Relaxed point defects in InSiAs (Imm2)

Each is one defect in a periodic cell, named by the atoms that it adds and removes. Nearby atoms may have rearranged, and its site needn't be the most stable one. Unless it was free, the lattice is the bulk crystal's, which may come from another functional.

One interstitial Cl atom (As16ClIn16Si16, charge +1), relaxed in HSE06:
49
Lattice="8.1587 0 -5.9422 -8.1587 0 -5.9422 0 12.4255 0" pbc="T T T"
In 0.068 2 -11.789
In 0.003 10.506 -11.798
As 0.047 8.151 -10.6
As 0.044 4.292 -10.519
Si 0.035 0.046 -10.133
In -1.973 8.048 -8.974
In -2.025 4.217 -8.924
In 2.08 4.326 -8.882
In 2.037 8.185 -8.905
Si -2.039 12.405 -8.941
Si 1.967 0.164 -8.72
As -1.887 10.397 -7.693
As -2.017 1.912 -7.594
As 2.017 10.51 -7.55
As 1.987 2.102 -7.433
Si -6.119 6.137 -7.233
Si -2.035 6.136 -7.234
Si 2.058 6.258 -7.192
Si 6.103 6.256 -7.191
In -4.08 9.64 -6.608
In -4.078 1.847 -6.023
Si -4.076 5.976 -5.99
Si -0.012 6.193 -5.973
In 4.081 1.973 -5.869
Si 4.081 6.237 -5.921
In -0.003 10.505 -5.855
In 4.079 10.474 -5.93
In -0.067 2.002 -5.845
As -4.077 7.861 -4.659
As -0.044 8.151 -4.656
As -4.077 4.077 -4.616
As -0.042 4.294 -4.578
As 4.081 4.275 -4.596
As 4.08 8.179 -4.59
Cl -4.081 10.774 -4.314
Si -0.033 0.047 -4.191
Si 4.081 12.41 -4.244
Si -4.08 0.402 -3.887
In 2.029 4.22 -2.983
In 1.975 8.048 -3.03
In -2.035 8.185 -2.961
Si 2.043 12.408 -2.999
In -2.076 4.324 -2.94
Si -1.967 0.163 -2.781
As 1.885 10.399 -1.752
As 2.02 1.915 -1.651
As -2.018 10.511 -1.609
As -1.986 2.099 -1.493
Si 0.015 6.191 -0.031

One interstitial Cl atom (As16ClIn16Si16, atomic moments summing to 0.4 μB), relaxed in HSE06:
49
Lattice="8.1587 0 -5.9422 -8.1587 0 -5.9422 0 12.4255 0" pbc="T T T"
In 0.08 2.001 -11.798
In 0.018 10.515 -11.819
As 0.048 8.157 -10.61
As 0.05 4.29 -10.507
Si 0.04 0.045 -10.138
In -2.028 4.261 -8.918
In 2.092 4.305 -8.871
In -1.957 8.115 -8.944
In 2.012 8.167 -8.874
Si -2.029 12.424 -8.944
Si 1.978 0.141 -8.73
As -1.92 10.463 -7.662
As -2.033 1.946 -7.612
As 2.023 10.5 -7.549
As 1.985 2.079 -7.435
Si -6.111 6.181 -7.227
Si -2.045 6.178 -7.23
Si 2.041 6.24 -7.182
Si 6.119 6.237 -7.181
In -4.084 9.35 -6.722
In -4.078 1.82 -6.025
Si -4.078 6.002 -5.96
Si -0.026 6.189 -5.973
In -0.085 2.012 -5.856
In 4.081 1.973 -5.871
Si 4.08 6.252 -5.929
In -0.014 10.522 -5.876
In 4.078 10.467 -5.923
As -0.047 8.163 -4.671
As -4.079 4.06 -4.626
As -0.044 4.298 -4.564
As 4.081 4.285 -4.603
As 4.081 8.179 -4.573
As -4.07 7.83 -4.538
Cl -4.088 10.762 -4.43
Si -0.033 0.054 -4.198
Si 4.082 12.418 -4.243
Si -4.076 0.365 -3.906
Si 2.032 0.005 -3.004
In 2.034 4.263 -2.974
In 1.957 8.109 -3.008
In -2.091 4.306 -2.934
In -2.001 8.168 -2.925
Si -1.971 0.136 -2.79
As 2.032 1.948 -1.664
As 1.916 10.461 -1.733
As -2.021 10.5 -1.602
As -1.985 2.076 -1.498
Si 0.027 6.184 -0.03

One interstitial Cl atom (As16ClIn16Si16, charge -1), relaxed in HSE06:
49
Lattice="8.1587 0 -5.9422 -8.1587 0 -5.9422 0 12.4255 0" pbc="T T T"
As 0.036 4.238 -10.566
As -0.056 8.103 -10.603
Si -0.082 0.047 -10.204
Si 2.042 12.299 -8.981
Si -2.061 0.07 -8.931
In 2.042 4.213 -8.864
In -2.012 4.26 -8.935
In -2.043 8.089 -8.931
In 2.037 8.103 -8.916
As -1.94 10.455 -7.71
As 2.042 1.887 -7.613
As -2.051 1.991 -7.57
As 2.041 10.427 -7.452
Si -6.119 6.225 -7.232
Si -2.03 6.177 -7.218
Si 2.039 6.177 -7.203
Si 6.111 6.173 -7.22
In 0.02 1.963 -5.962
In 4.065 1.966 -5.962
Si -4.067 6.173 -5.968
In -3.91 10.502 -6.001
In 7.991 10.51 -6.006
In -8.132 1.962 -5.946
In -4.098 1.959 -5.948
Si 0.002 6.206 -5.947
Si 4.078 6.206 -5.949
In -0.025 10.497 -5.897
In 4.105 10.499 -5.894
As -4.026 8.099 -4.654
As -4.113 4.238 -4.627
As -0.002 4.253 -4.613
As 4.083 4.256 -4.613
As 0.008 8.162 -4.619
As 4.072 8.162 -4.621
Cl -6.121 10.371 -4.504
Si -3.995 0.045 -4.264
Si -0.008 0.043 -4.255
Si 4.09 0.047 -4.254
Si -2.016 0.067 -2.99
In -2.066 4.253 -2.993
In 2.041 4.273 -2.961
In -2.035 8.087 -2.987
In 2.04 8.214 -2.954
Si 2.041 12.41 -3.044
As -2.139 10.454 -1.768
As 2.042 1.943 -1.688
As 2.041 10.521 -1.67
As -2.024 1.986 -1.627
Si -0.014 6.173 -0.027
